Relaxed structures from a DFT study of a free-standing 0.43 nm diameter [110] nanowire of TaAs (I41md); 4 atoms per repeat

They can include metastable forms, forms that only their symmetry keeps from distorting, and reference structures, such as a clean host or a free molecule. Many lattices were held, and may come from another functional.

A wire (2 As and 2 Ta atoms), relaxed in PBEsol:
4
Lattice="4.8713 0 0 0 13.6 0 0 -6.8 11.778" pbc="T F F"
Ta 1.083 2.609 5.555
Ta 3.84 4.214 5.615
As 3.587 1.827 6.135
As 1.335 4.95 6.251

A wire (2 As and 2 Ta atoms), relaxed in r2SCAN:
4
Lattice="4.8713 0 0 0 13.6 0 0 -6.8 11.778" pbc="T F F"
Ta 1.051 2.603 5.544
Ta 3.871 4.22 5.605
As 3.595 1.822 6.145
As 1.328 4.954 6.262

A wire (2 As and 2 Ta atoms, net moment 0.4 μB), relaxed in r2SCAN:
4
Lattice="4.8713 0 0 0 13.6 0 0 -6.8 11.778" pbc="T F F"
Ta 1.241 2.546 5.763
Ta 3.681 4.262 5.776
As 3.677 1.79 5.934
As 1.246 5.003 6.083
